Relaxed structures from a DFT study of a vacancy of S beside a vacancy of S in the same plane in free-standing monolayer 1T-SnS2

They can include metastable forms and reference structures, such as a clean host or a free molecule. Learned potentials proposed many of the starting structures, and made any amorphous part.

A slab (S70Sn36, charge -1, net moment 1 μB), relaxed in HSE06:
106
Lattice="21.9573 0 0 -10.9787 19.0156 0 0 0 19" pbc="T T F"
S 20.03 0.888 7.68
S 17.848 4.268 7.703
S 2.047 0.958 8.071
S 16.398 1.044 8.125
S 7.301 16.823 8.114
S 11.014 16.801 8.14
S -0.212 4.307 8.167
S 14.468 4.278 8.23
S 1.979 7.475 8.157
S -1.742 7.556 8.177
S 3.65 16.892 8.226
S 5.541 1.068 8.311
S 9.143 1.066 8.315
S 12.764 1.071 8.259
S 10.901 4.233 8.336
S 7.322 10.538 8.317
S 10.984 10.535 8.343
S -3.684 10.577 8.315
S 0.032 10.633 8.271
S 3.688 10.591 8.285
S -5.473 13.705 8.3
S -1.827 13.747 8.279
S 5.495 13.72 8.258
S 9.159 13.69 8.254
S 12.831 13.683 8.291
S 1.852 13.755 8.277
S -7.261 16.843 8.256
S -3.635 16.903 8.283
S 0.003 16.912 8.273
S 7.243 4.224 8.392
S 5.477 7.357 8.368
S 9.122 7.381 8.37
S 12.802 7.401 8.372
S 14.656 10.517 8.373
S 3.504 4.152 8.506
S 16.562 7.348 8.485
Sn 19.719 3.109 8.568
Sn 0.106 6.533 9.409
Sn -10.862 18.991 9.402
Sn 7.344 19.004 9.427
Sn 16.386 3.225 9.505
Sn 9.163 15.855 9.628
Sn 10.975 0.003 9.732
Sn 14.632 0.001 9.653
Sn 12.77 3.173 9.745
Sn -1.838 9.543 9.723
Sn 1.843 9.573 9.714
Sn 0.011 12.707 9.724
Sn 3.678 12.704 9.735
Sn 7.326 12.68 9.725
Sn 10.986 12.672 9.748
Sn -9.11 15.83 9.694
Sn -5.471 15.827 9.73
Sn -1.825 15.851 9.725
Sn 1.838 15.862 9.712
Sn 5.508 15.864 9.663
Sn -7.299 18.999 9.692
Sn 9.114 3.162 9.799
Sn 3.612 6.305 9.819
Sn 7.279 6.323 9.842
Sn 10.948 6.333 9.811
Sn 14.628 6.334 9.815
Sn 5.483 9.504 9.768
Sn 9.144 9.501 9.796
Sn 12.812 9.498 9.827
Sn -7.302 12.657 9.773
Sn -3.65 12.676 9.754
Sn -3.66 19.009 9.763
Sn 5.43 3.133 9.852
Sn -5.463 9.481 9.853
Sn 1.659 2.984 10.03
Sn -3.55 6.261 10.008
S 18.629 2.333 10.642
S 9.097 18.029 10.947
S 5.573 18.036 11.034
S 14.704 2.089 11.082
S -0.008 8.474 11.11
S 7.341 14.83 11.117
S 10.968 14.823 11.132
S -9.15 17.937 11.098
S 10.997 2.096 11.214
S 16.288 5.093 11.213
S 12.751 5.262 11.234
S 1.578 5.537 11.163
S 3.631 8.49 11.192
S -5.484 11.643 11.237
S 5.499 11.649 11.192
S 9.141 11.642 11.206
S 12.796 11.633 11.233
S -1.799 11.658 11.184
S 1.853 11.657 11.189
S -7.321 14.777 11.189
S -3.64 14.787 11.191
S 0.023 14.811 11.175
S 3.698 14.837 11.158
S -5.48 17.914 11.175
S -1.809 17.948 11.194
S 1.859 17.965 11.154
S 3.798 1.95 11.32
S 7.347 2.092 11.252
S 5.425 5.282 11.299
S 9.113 5.276 11.27
S 14.624 8.437 11.29
S 7.298 8.469 11.252
S 10.956 8.454 11.262
S -3.611 8.584 11.302

A slab (S70Sn36, charge -2), relaxed in r2SCAN+rVV10:
106
Lattice="21.931 0 0 -10.9655 18.9928 0 0 0 19" pbc="T T F"
S 0.123 4.046 7.741
S 3.892 4.301 7.823
S -1.951 7.513 7.765
S 16.266 7.468 7.849
S 1.955 0.972 7.946
S 5.549 1.025 8.004
S 9.173 1.055 8.027
S 12.8 1.051 8.048
S 7.387 4.228 8.013
S 10.995 4.233 8.045
S 5.483 7.417 8.044
S 12.75 7.41 8.034
S -3.682 10.587 7.98
S 0.025 10.569 7.97
S 14.571 10.612 8.03
S -1.817 13.722 8.004
S 1.834 13.718 8.029
S -3.643 16.857 8.024
S 0.014 16.88 8.026
S 16.44 1.058 8.124
S 14.66 4.211 8.053
S 18.408 4.198 8.134
S 1.734 7.318 8.091
S 9.133 7.414 8.056
S 3.638 10.519 8.068
S 7.305 10.582 8.094
S 10.942 10.603 8.094
S -5.497 13.728 8.055
S 5.48 13.717 8.095
S -7.31 16.835 8.094
S 3.662 16.882 8.07
S 19.954 1.086 8.171
S 9.145 13.794 8.18
S 12.755 13.79 8.155
S 7.316 16.895 8.187
S 10.954 17.056 8.361
Sn 2.024 3.204 8.991
Sn 18.153 6.461 9.075
Sn 5.535 3.143 9.44
Sn -5.498 9.538 9.429
Sn -1.798 9.456 9.384
Sn 14.629 0.014 9.548
Sn 9.162 3.165 9.502
Sn 12.811 3.165 9.508
Sn -0.153 6.1 9.528
Sn 3.622 6.313 9.473
Sn 7.306 6.334 9.497
Sn 10.957 6.343 9.516
Sn 14.594 6.329 9.472
Sn 1.772 9.434 9.516
Sn 5.457 9.489 9.54
Sn 9.124 9.518 9.546
Sn 12.774 9.523 9.512
Sn -0.001 12.638 9.471
Sn 3.639 12.646 9.519
Sn -7.321 12.693 9.546
Sn -3.651 12.663 9.474
Sn -5.478 15.834 9.533
Sn -1.818 15.819 9.478
Sn 1.836 15.822 9.501
Sn -7.304 18.977 9.507
Sn -3.63 18.983 9.478
Sn 0.015 18.99 9.498
Sn 16.5 3.155 9.592
Sn 7.3 12.683 9.581
Sn 10.952 12.711 9.614
Sn 5.48 15.839 9.579
Sn 18.282 0.039 9.684
Sn -1.643 3.126 9.692
Sn -9.143 15.894 9.683
Sn 9.128 15.905 9.718
Sn -0.004 0.205 9.922
S 3.623 2.151 10.818
S 1.943 5 10.831
S -3.651 8.332 10.798
S 5.501 5.256 10.916
S 16.531 5.382 10.857
S 14.638 8.454 10.917
S -1.852 11.576 10.898
S -0.006 14.756 10.946
S 7.327 2.119 10.951
S 10.961 2.119 10.971
S 14.567 2.155 11.009
S 9.149 5.283 10.971
S 12.801 5.301 10.97
S 3.631 8.387 10.981
S 7.305 8.432 10.992
S 10.967 8.448 10.989
S -0.057 8.565 10.971
S -5.468 11.568 10.958
S 1.817 11.598 10.952
S 5.453 11.58 11.011
S 9.127 11.594 11.045
S 12.799 11.594 11.019
S -7.257 14.733 11.043
S -3.635 14.764 10.96
S 3.623 14.756 10.995
S -1.806 17.932 10.951
S 1.806 17.935 10.978
S -5.413 17.952 10.964
S 7.261 14.728 11.083
S 10.971 14.762 11.138
S 5.408 17.92 11.052
S 18.08 2.073 11.174
S -8.878 17.869 11.177
S 8.958 17.872 11.259

A slab (S70Sn36, charge -2), relaxed in r2SCAN+rVV10:
106
Lattice="21.931 0 0 -10.9655 18.9928 0 0 0 19" pbc="T T F"
S 0.059 4.253 7.62
S 3.888 4.326 7.779
S 2.036 7.535 7.779
S 1.864 1.012 7.936
S -1.848 7.436 7.938
S 5.601 7.455 8.049
S 5.495 1.034 8.07
S 7.383 4.238 8.107
S -0.012 10.572 8.07
S 3.706 10.606 8.107
S -1.854 13.717 8.13
S -3.668 16.86 8.13
S 9.143 1.061 8.164
S 12.763 1.052 8.246
S 10.984 4.226 8.241
S 9.209 7.414 8.21
S -3.701 10.538 8.171
S 7.37 10.599 8.21
S -5.496 13.709 8.184
S 1.835 13.719 8.163
S 5.497 13.731 8.241
S -7.344 16.849 8.17
S -0.008 16.878 8.169
S 3.637 16.858 8.246
S 16.373 1.012 8.321
S 19.934 1.012 8.276
S 18.152 4.097 8.276
S 14.595 4.216 8.332
S 12.861 7.381 8.327
S 14.641 10.514 8.297
S 11.005 10.575 8.291
S 9.167 13.779 8.327
S 12.771 13.754 8.297
S 7.294 16.864 8.332
S 16.577 7.285 8.479
S 10.943 17.045 8.478
Sn 1.959 3.255 8.886
Sn 0.144 6.398 8.886
Sn 3.706 6.36 9.363
Sn 3.587 0.019 9.548
Sn 5.504 3.153 9.475
Sn -1.845 9.428 9.549
Sn 1.827 9.521 9.475
Sn 9.139 3.166 9.647
Sn 7.34 6.342 9.587
Sn 5.508 9.517 9.587
Sn -3.657 12.636 9.628
Sn -0.015 12.652 9.575
Sn 3.656 12.663 9.646
Sn -5.506 15.838 9.628
Sn -1.846 15.817 9.603
Sn -3.671 18.985 9.576
Sn 20.043 3.133 9.728
Sn 12.785 3.157 9.749
Sn 10.992 6.331 9.724
Sn 9.169 9.515 9.703
Sn -7.3 12.668 9.704
Sn 7.324 12.686 9.724
Sn 1.809 15.816 9.656
Sn 5.471 15.825 9.749
Sn -0.019 18.983 9.656
Sn 3.621 18.973 9.746
Sn 18.237 0.002 9.807
Sn 16.43 3.132 9.807
Sn -5.431 9.452 9.786
Sn 12.829 9.493 9.775
Sn 10.98 12.695 9.775
Sn -9.15 15.895 9.786
Sn 9.134 15.892 9.85
Sn 14.673 6.295 9.85
Sn -0.081 0.228 10.031
Sn -3.499 6.147 10.034
S 1.674 5.187 10.554
S 3.501 2.269 10.792
S 0.061 8.228 10.793
S 5.404 5.279 10.925
S 3.619 8.372 10.925
S 7.244 2.136 11.039
S 1.817 11.536 11.039
S -1.773 11.58 11.032
S -5.479 17.998 11.032
S 9.077 5.279 11.119
S 7.281 8.425 11.087
S 5.455 11.553 11.119
S -0.022 14.748 11.076
S -3.65 14.775 11.078
S -1.86 17.93 11.076
S 10.893 2.093 11.152
S 14.526 2.064 11.233
S 12.72 5.267 11.236
S 10.946 8.442 11.2
S -3.556 8.677 11.249
S -5.464 11.644 11.152
S 9.128 11.59 11.2
S 12.809 11.616 11.216
S 3.604 14.719 11.152
S 7.267 14.714 11.236
S -7.269 14.77 11.152
S -8.885 17.907 11.248
S 1.757 17.897 11.153
S 5.396 17.88 11.233
S 18.134 2.029 11.317
S 14.627 8.455 11.272
S 10.98 14.772 11.272
S 16.29 5.154 11.38
S 8.955 17.864 11.378

A slab (S70Sn36, charge -2, net moment 2 μB), relaxed in r2SCAN+rVV10:
106
Lattice="21.931 0 0 -10.9655 18.9928 0 0 0 19" pbc="T T F"
S 20.023 0.798 7.706
S 17.904 4.243 7.661
S 2.054 0.95 8.052
S 16.403 1.032 8.137
S -0.133 4.199 8.121
S -1.764 7.623 8.133
S 14.48 4.262 8.193
S 7.288 16.785 8.174
S 5.548 1.069 8.307
S 9.145 1.064 8.318
S 12.761 1.065 8.259
S 10.903 4.227 8.319
S 12.781 7.402 8.343
S -3.673 10.596 8.32
S 0.043 10.618 8.331
S -5.47 13.708 8.323
S -1.814 13.736 8.315
S 1.847 13.732 8.326
S 5.472 13.687 8.314
S 9.145 13.693 8.312
S 12.798 13.7 8.329
S -7.26 16.824 8.278
S -3.628 16.881 8.303
S 0.01 16.887 8.299
S 3.651 16.861 8.261
S 10.996 16.881 8.265
S 7.247 4.221 8.376
S 5.424 7.348 8.414
S 1.813 7.371 8.381
S 9.1 7.381 8.371
S 16.516 7.371 8.386
S 3.645 10.533 8.368
S 7.291 10.525 8.364
S 10.957 10.539 8.359
S 14.628 10.533 8.361
Sn 19.765 3.043 8.541
S 3.522 4.163 8.464
Sn 16.412 3.23 9.494
Sn 7.352 18.974 9.491
Sn 0.119 0.141 9.598
Sn 14.628 0.007 9.682
Sn 12.78 3.176 9.74
Sn -0.113 6.377 9.744
Sn -1.826 9.519 9.748
Sn 5.5 15.836 9.731
Sn 9.164 15.861 9.715
Sn -7.296 18.983 9.692
Sn 7.314 -0.001 9.783
Sn 10.972 0.007 9.758
Sn 5.417 3.137 9.845
Sn 9.109 3.165 9.805
Sn -3.459 6.29 9.823
Sn 10.946 6.328 9.805
Sn 14.646 6.331 9.772
Sn -5.445 9.473 9.825
Sn 1.798 9.495 9.838
Sn 5.45 9.469 9.845
Sn 9.126 9.49 9.827
Sn 12.802 9.491 9.825
Sn -7.299 12.658 9.805
Sn -3.65 12.664 9.792
Sn 0.009 12.679 9.797
Sn 3.657 12.663 9.809
Sn 7.31 12.661 9.792
Sn 10.97 12.669 9.799
Sn -5.472 15.82 9.772
Sn -1.821 15.832 9.767
Sn 1.84 15.839 9.764
Sn -9.122 15.852 9.758
Sn 1.659 2.979 9.923
Sn 3.551 6.265 9.906
Sn 7.258 6.313 9.853
S 18.656 2.349 10.652
S 14.709 2.111 11.099
S 5.558 18.024 11.099
S 9.054 17.999 11.074
S 10.998 2.108 11.235
S 16.33 5.111 11.167
S 12.773 5.267 11.226
S -1.821 11.638 11.245
S -7.315 14.771 11.246
S -3.642 14.782 11.246
S 0.019 14.803 11.244
S 3.689 14.822 11.235
S 7.327 14.803 11.202
S 10.959 14.803 11.225
S -9.098 17.935 11.191
S -5.474 17.918 11.213
S -1.802 17.939 11.237
S 1.859 17.957 11.203
S 3.733 1.979 11.307
S 7.331 2.1 11.275
S 1.716 5.285 11.339
S 5.448 5.25 11.331
S 9.121 5.269 11.285
S 3.626 8.445 11.317
S 7.301 8.442 11.307
S 10.957 8.438 11.284
S 14.622 8.422 11.279
S -3.622 8.525 11.284
S -0.035 8.546 11.291
S -5.488 11.615 11.271
S 1.848 11.645 11.285
S 5.489 11.62 11.278
S 9.135 11.618 11.272
S 12.784 11.61 11.276

A slab (S70Sn36), relaxed in r2SCAN+rVV10:
106
Lattice="21.931 0 0 -10.9655 18.9928 0 0 0 19" pbc="T T F"
S 20.115 0.88 7.571
S 11.004 16.591 7.667
S 16.43 1.09 7.822
S 7.289 16.795 7.818
S 1.866 1.049 7.909
S 18.194 4.407 7.857
S 9.113 13.602 7.924
S 12.823 13.618 7.949
S -7.274 16.852 7.936
S 3.645 16.879 7.938
S 9.116 1.077 8.042
S 12.778 1.077 7.973
S 10.923 4.226 8.048
S 14.601 4.256 7.978
S 12.784 7.373 8.049
S 10.949 10.486 8.025
S 14.634 10.518 8.048
S -5.466 13.691 8.013
S 5.461 13.663 7.995
S -3.641 16.903 8.007
S 0.001 16.897 8.01
S 5.463 1.11 8.069
S 9.078 7.348 8.101
S 16.488 7.422 8.085
S 7.261 10.481 8.074
S -3.626 10.551 8.101
S -1.81 13.721 8.057
S 1.824 13.709 8.057
S 7.206 4.223 8.156
S 5.367 7.326 8.239
S 0.015 10.543 8.198
S 3.61 10.505 8.151
S -1.686 7.398 8.296
S 3.412 4.192 8.433
S 1.697 7.313 8.426
Sn 10.988 18.737 8.828
Sn -1.686 3.276 8.948
Sn 18.331 0.015 9.159
Sn 16.514 3.187 9.335
Sn 9.129 15.765 9.279
Sn 12.825 15.756 9.346
Sn 14.66 0.021 9.369
Sn 10.963 12.617 9.43
Sn -5.479 15.824 9.444
Sn 5.499 15.838 9.38
Sn -7.346 18.975 9.428
Sn 7.291 0.005 9.503
Sn 10.974 0.016 9.473
Sn 9.118 3.161 9.54
Sn 12.813 3.17 9.461
Sn 10.957 6.315 9.527
Sn 14.64 6.326 9.498
Sn 9.122 9.466 9.532
Sn 12.79 9.471 9.512
Sn 7.303 12.637 9.467
Sn 14.624 12.634 9.48
Sn -3.659 12.69 9.519
Sn 3.663 12.687 9.53
Sn -1.825 15.853 9.487
Sn 1.843 15.858 9.466
Sn -3.62 6.35 9.572
Sn 7.272 6.31 9.631
Sn 5.466 9.486 9.617
Sn 16.444 9.5 9.556
Sn 0.002 12.707 9.568
Sn 5.417 3.144 9.666
Sn -1.86 9.569 9.653
Sn 1.836 9.559 9.719
Sn 3.601 6.316 9.84
Sn 1.686 3.056 10.053
Sn -0.023 6.587 10.171
S 18.519 2.139 10.568
S 9.268 18.01 10.573
S -9.281 17.926 10.704
S 14.725 2.108 10.844
S 7.355 14.818 10.847
S 10.95 14.781 10.801
S 5.598 17.997 10.76
S 16.468 5.222 10.932
S 9.141 11.615 10.94
S 12.775 11.604 10.942
S -7.34 14.773 10.898
S 3.704 14.842 10.923
S -5.523 17.902 10.916
S 1.887 17.975 10.898
S 7.33 2.075 11.023
S 11.008 2.105 10.952
S 9.153 5.255 11.028
S 12.814 5.255 10.959
S 10.964 8.428 10.989
S 14.606 8.422 10.993
S -5.5 11.633 10.986
S -1.858 11.706 11.05
S 5.505 11.661 11.002
S -3.669 14.806 10.951
S 0.016 14.838 10.973
S -1.819 17.951 10.951
S 3.737 1.924 11.144
S -1.866 5.282 11.091
S 7.32 8.445 11.06
S -3.692 8.473 11.063
S 1.852 11.722 11.073
S 5.501 5.242 11.178
S 3.677 8.53 11.18
S -0.038 8.734 11.332
S 1.816 5.451 11.429

A slab (S70Sn36), relaxed in HSE06:
106
Lattice="21.9573 0 0 -10.9787 19.0156 0 0 0 19" pbc="T T F"
S 20.131 0.858 7.549
S 11.019 16.588 7.66
S 16.444 1.09 7.811
S 7.297 16.8 7.813
S 1.859 1.048 7.927
S 18.216 4.42 7.864
S 9.124 13.606 7.936
S -7.283 16.868 7.946
S 3.647 16.896 7.934
S 12.788 1.082 7.972
S 14.615 4.266 7.984
S 10.962 10.493 8.049
S 12.839 13.628 7.964
S -5.474 13.707 8.027
S 5.467 13.672 8.006
S -3.648 16.925 8.017
S -0.003 16.919 8.013
S 5.463 1.116 8.09
S 9.121 1.084 8.055
S 10.933 4.235 8.067
S 9.087 7.357 8.134
S 12.798 7.382 8.071
S 16.51 7.433 8.102
S 7.27 10.488 8.103
S 14.652 10.528 8.068
S -3.631 10.568 8.117
S -1.813 13.738 8.067
S 1.826 13.724 8.067
S 7.216 4.233 8.189
S 3.617 10.517 8.178
S 0.019 10.557 8.221
S 5.373 7.338 8.281
S -1.683 7.42 8.323
S 3.437 4.213 8.467
S 1.697 7.327 8.47
Sn 10.995 18.738 8.791
Sn -1.704 3.26 8.936
Sn 18.348 0.007 9.126
Sn 14.675 0.02 9.344
Sn 16.529 3.189 9.316
Sn 9.138 15.775 9.265
Sn 12.844 15.768 9.343
Sn 10.977 12.628 9.433
Sn -5.486 15.843 9.44
Sn 5.504 15.854 9.362
Sn -7.362 18.994 9.427
Sn 7.296 0.005 9.501
Sn 10.985 0.017 9.46
Sn 9.131 3.165 9.546
Sn 12.827 3.174 9.452
Sn 10.972 6.322 9.538
Sn 14.661 6.334 9.497
Sn 9.135 9.477 9.547
Sn 12.807 9.481 9.52
Sn 7.312 12.65 9.469
Sn 14.643 12.647 9.482
Sn -3.665 12.708 9.516
Sn 3.667 12.705 9.53
Sn -1.829 15.874 9.478
Sn 1.843 15.878 9.451
Sn -3.617 6.361 9.573
Sn -5.493 9.512 9.559
Sn 5.475 9.501 9.637
Sn 0.001 12.727 9.566
Sn 5.429 3.15 9.684
Sn 7.283 6.319 9.655
Sn -1.865 9.586 9.656
Sn 1.841 9.579 9.734
Sn 3.609 6.332 9.874
Sn 1.704 3.08 10.067
Sn -0.016 6.614 10.206
S 18.519 2.126 10.534
S 9.282 18.027 10.529
S -9.297 17.934 10.676
S 5.605 18.016 10.718
S 14.74 2.106 10.81
S 7.361 14.838 10.821
S 10.959 14.797 10.778
S 11.025 2.104 10.931
S 16.494 5.224 10.909
S 12.836 5.255 10.943
S 9.153 11.631 10.932
S 12.792 11.616 10.931
S -7.347 14.786 10.882
S -3.673 14.827 10.931
S 0.017 14.862 10.949
S 3.708 14.866 10.896
S -5.532 17.921 10.897
S -1.82 17.972 10.927
S 1.891 17.998 10.864
S 7.343 2.072 11.015
S 9.17 5.257 11.026
S 10.981 8.436 10.985
S 14.626 8.43 10.981
S -5.505 11.647 10.972
S -1.861 11.726 11.035
S 5.511 11.683 10.994
S 3.743 1.919 11.136
S -1.859 5.293 11.073
S -3.696 8.487 11.052
S 7.332 8.459 11.065
S 1.854 11.748 11.063
S 5.513 5.249 11.188
S 3.681 8.555 11.186
S -0.041 8.764 11.338
S 1.826 5.481 11.451

A slab (S70Sn36, charge +2), relaxed in HSE06:
106
Lattice="21.9573 0 0 -10.9787 19.0156 0 0 0 19" pbc="T T F"
S 3.864 4.316 7.659
S 2.012 7.525 7.659
S 1.725 1.041 7.911
S 5.496 1.049 7.901
S -0.02 4.212 7.876
S 7.406 4.234 7.921
S -1.893 7.308 7.913
S 16.339 7.402 7.926
S 5.596 7.455 7.869
S -0.001 10.571 7.903
S 3.712 10.633 7.923
S 10.921 16.785 7.927
S 9.17 1.046 8.007
S 9.202 7.409 7.987
S 12.81 7.373 8.048
S -3.686 10.532 7.969
S 7.359 10.601 7.988
S 10.986 10.567 8.013
S 14.617 10.563 7.997
S -5.506 13.721 8.001
S -1.844 13.726 7.99
S 9.132 13.742 8.049
S 12.798 13.712 7.997
S 1.833 13.754 8.009
S -7.358 16.891 7.968
S -3.671 16.891 7.989
S 0.002 16.901 8.042
S 12.842 1.047 8.115
S 11.033 4.215 8.051
S 5.509 13.782 8.052
S 3.671 16.933 8.115
S 14.711 4.185 8.181
S 7.321 16.983 8.182
S 16.519 1.083 8.268
S 20.158 1.257 8.485
S 18.491 4.149 8.487
Sn 2.025 3.339 8.914
Sn 0.248 6.421 8.913
Sn 3.773 6.402 9.234
Sn 3.653 0.026 9.341
Sn 5.558 3.18 9.3
Sn 18.074 6.422 9.295
Sn -1.808 9.487 9.344
Sn 1.875 9.559 9.301
Sn 10.941 18.778 9.295
Sn 9.166 3.161 9.448
Sn 7.366 6.352 9.384
Sn 5.527 9.539 9.385
Sn 16.435 9.533 9.43
Sn -3.658 12.67 9.438
Sn -0.004 12.677 9.421
Sn -5.493 15.849 9.437
Sn 12.815 15.802 9.43
Sn -3.66 19.009 9.419
Sn 10.971 6.334 9.494
Sn 9.16 9.512 9.462
Sn 12.796 9.508 9.474
Sn 3.663 12.693 9.45
Sn 7.314 12.67 9.495
Sn 10.974 12.663 9.474
Sn 14.633 12.672 9.456
Sn -1.838 15.84 9.463
Sn 1.815 15.84 9.509
Sn -0.011 19.002 9.508
Sn 12.791 3.149 9.565
Sn 14.565 6.318 9.551
Sn 5.465 15.838 9.567
Sn 9.097 15.79 9.551
Sn 3.639 19.002 9.623
Sn 16.434 3.14 9.783
Sn 7.279 18.998 9.784
Sn -1.808 3.177 10.259
S 3.53 2.23 10.642
S 1.847 5.291 10.555
S 0.039 8.278 10.643
S 5.466 5.284 10.749
S 3.652 8.428 10.75
S 7.259 2.123 10.847
S -3.6 8.357 10.827
S -1.819 11.547 10.849
S 1.811 11.561 10.849
S -5.546 18.003 10.848
S -9.198 18.055 10.826
S 9.116 5.279 10.899
S 7.306 8.441 10.863
S 10.977 8.458 10.931
S 14.66 8.469 10.921
S -5.471 11.602 10.901
S 5.473 11.591 10.901
S 9.156 11.613 10.931
S 12.82 11.626 10.92
S -0.031 14.749 10.917
S -7.325 14.812 10.901
S -3.677 14.778 10.897
S 11.007 14.797 10.921
S -1.879 17.95 10.916
S 10.918 2.102 10.963
S 12.767 5.288 11.002
S 16.475 5.38 11.022
S 3.622 14.741 10.965
S 7.306 14.749 11.003
S 1.776 17.926 11
S 9.239 17.913 11.022
S 14.537 2.097 11.105
S 5.427 17.877 11.106
S 18.086 1.989 11.341

A slab (S70Sn36, charge +1, net moment 1 μB), relaxed in HSE06:
106
Lattice="21.9573 0 0 -10.9787 19.0156 0 0 0 19" pbc="T T F"
S 3.901 4.32 7.698
S 2.029 7.52 7.668
S 0.022 4.194 7.798
S -1.887 7.304 7.895
S 16.318 7.424 7.93
S 5.607 7.462 7.918
S 0.007 10.568 7.912
S 1.806 1.025 7.954
S 5.509 1.039 7.979
S 7.409 4.236 7.987
S 9.199 7.424 8.048
S -3.686 10.534 7.979
S 3.72 10.629 7.959
S 14.603 10.59 8.043
S -5.502 13.724 8.049
S -1.837 13.72 8.016
S 1.84 13.746 8.041
S -3.661 16.881 8.036
S 9.17 1.049 8.06
S 12.821 1.048 8.149
S 11.021 4.225 8.1
S 12.795 7.394 8.09
S 7.368 10.622 8.054
S 10.983 10.604 8.092
S 5.513 13.781 8.11
S 12.784 13.772 8.118
S -7.345 16.882 8.061
S 0.004 16.897 8.077
S 14.683 4.195 8.193
S 9.154 13.797 8.165
S 3.666 16.919 8.155
S 10.936 16.956 8.227
S 16.472 1.07 8.283
S 7.317 16.959 8.258
S 20.015 1.19 8.414
S 18.439 4.163 8.412
Sn 2.044 3.29 8.897
Sn 0.249 6.385 8.879
Sn 3.772 6.384 9.262
Sn 18.063 6.413 9.27
Sn -1.804 9.472 9.338
Sn 1.874 9.543 9.316
Sn 3.647 0.017 9.441
Sn 5.56 3.166 9.37
Sn 7.365 6.356 9.442
Sn 5.529 9.542 9.432
Sn 16.434 9.538 9.444
Sn 0 12.669 9.441
Sn 9.166 3.164 9.508
Sn 10.968 6.345 9.545
Sn 9.163 9.532 9.527
Sn 12.793 9.527 9.527
Sn -7.325 12.694 9.52
Sn -3.655 12.666 9.464
Sn 3.668 12.691 9.492
Sn -1.834 15.836 9.497
Sn 1.819 15.838 9.542
Sn -5.491 15.853 9.499
Sn -3.655 19.005 9.473
Sn -0.012 19.001 9.548
Sn 12.788 3.153 9.599
Sn 14.56 6.323 9.569
Sn 7.324 12.696 9.568
Sn 10.977 12.704 9.584
Sn 5.473 15.847 9.626
Sn -9.142 15.863 9.599
Sn 9.121 15.857 9.698
Sn 3.633 19.004 9.652
Sn 10.943 18.985 9.704
Sn 16.433 3.137 9.77
Sn 7.275 19.008 9.811
Sn 20.154 3.117 10.102
S 1.817 5.253 10.538
S 0.037 8.252 10.628
S 3.554 2.252 10.708
S 5.464 5.292 10.8
S -3.593 8.338 10.813
S 3.64 8.412 10.775
S 7.281 2.129 10.912
S 7.303 8.447 10.918
S 14.668 8.47 10.946
S -1.812 11.526 10.859
S 1.806 11.544 10.87
S -5.451 11.582 10.932
S -0.026 14.737 10.944
S -3.655 14.763 10.936
S -5.492 17.998 10.916
S 10.925 2.106 11.009
S 9.12 5.29 10.956
S 12.77 5.298 11.036
S 16.472 5.382 11.013
S 10.98 8.464 10.987
S 5.463 11.584 10.95
S 9.149 11.612 11.011
S 12.833 11.62 10.993
S 3.612 14.736 11.007
S -7.277 14.777 10.989
S -1.859 17.943 10.959
S 1.771 17.927 11.034
S -9.006 17.958 11.045
S 14.534 2.116 11.125
S 7.283 14.743 11.086
S 11.007 14.789 11.073
S 5.399 17.899 11.144
S 9.087 17.894 11.223
S 18.081 2.035 11.332

A slab (S70Sn36), relaxed in HSE06:
106
Lattice="21.9573 0 0 -10.9787 19.0156 0 0 0 19" pbc="T T F"
S 2.033 7.504 7.646
S 0.052 4.174 7.717
S 3.919 4.315 7.692
S -1.88 7.29 7.845
S 1.873 0.996 7.944
S 16.298 7.439 7.887
S 5.607 7.461 7.914
S -3.686 10.526 7.949
S 0.011 10.554 7.883
S 5.518 1.022 7.991
S 9.17 1.042 8.044
S 7.407 4.232 7.985
S 9.192 7.433 8.046
S 3.721 10.618 7.95
S 14.59 10.609 8.038
S -5.502 13.719 8.047
S -1.835 13.704 7.994
S 1.843 13.729 8.024
S -3.659 16.86 8.024
S 12.803 1.04 8.121
S 11.008 4.227 8.084
S 12.78 7.407 8.074
S 7.372 10.636 8.065
S 10.977 10.63 8.112
S 5.514 13.774 8.116
S -7.347 16.866 8.1
S 0.005 16.881 8.052
S 3.664 16.898 8.138
S 14.656 4.197 8.152
S 9.17 13.842 8.227
S 12.767 13.818 8.18
S 16.436 1.051 8.252
S 18.379 4.167 8.303
S 7.322 16.938 8.282
S 19.935 1.161 8.373
S 10.946 17.115 8.468
Sn 0.246 6.345 8.833
Sn 2.053 3.236 8.855
Sn 3.767 6.359 9.249
Sn 18.049 6.394 9.199
Sn -1.804 9.449 9.3
Sn 1.87 9.521 9.295
Sn 5.56 3.144 9.375
Sn 7.36 6.352 9.438
Sn 5.527 9.537 9.428
Sn 16.43 9.534 9.414
Sn -3.657 12.656 9.444
Sn 0 12.653 9.416
Sn 3.631 0.003 9.481
Sn 9.162 3.158 9.498
Sn 10.963 6.348 9.532
Sn 14.552 6.32 9.535
Sn 9.162 9.543 9.533
Sn 12.787 9.538 9.524
Sn -7.329 12.708 9.53
Sn 3.671 12.684 9.484
Sn -1.834 15.825 9.473
Sn 1.822 15.829 9.519
Sn -5.496 15.851 9.512
Sn -3.652 18.993 9.459
Sn -0.013 18.992 9.523
Sn 12.783 3.148 9.57
Sn 7.329 12.716 9.586
Sn 10.976 12.734 9.635
Sn 5.482 15.853 9.635
Sn 3.628 19 9.624
Sn 16.429 3.124 9.713
Sn -9.151 15.913 9.704
Sn 18.266 0.002 9.801
Sn 9.137 15.918 9.792
Sn 20.138 3.099 9.981
Sn -0.027 0.176 10.095
S 1.799 5.214 10.495
S 0.031 8.225 10.588
S 3.577 2.262 10.72
S 5.467 5.29 10.794
S -3.593 8.307 10.761
S 3.631 8.393 10.759
S -1.81 11.502 10.828
S 1.8 11.526 10.849
S 7.3 2.128 10.91
S 9.122 5.29 10.946
S 7.3 8.444 10.915
S 14.668 8.462 10.92
S -5.437 11.556 10.916
S 5.451 11.569 10.949
S -3.637 14.744 10.923
S -0.024 14.723 10.918
S -1.84 17.932 10.938
S -5.439 17.994 10.922
S 10.927 2.103 10.988
S 12.766 5.299 11.01
S 16.463 5.378 10.957
S 10.978 8.46 10.982
S 9.141 11.604 11.034
S 12.84 11.608 11.01
S -7.241 14.739 11.021
S 3.6 14.728 10.997
S 1.764 17.922 11.008
S 14.522 2.127 11.091
S 7.256 14.726 11.115
S 5.371 17.916 11.128
S 11.005 14.776 11.162
S -8.835 17.89 11.189
S 18.061 2.071 11.298
S 8.938 17.866 11.354
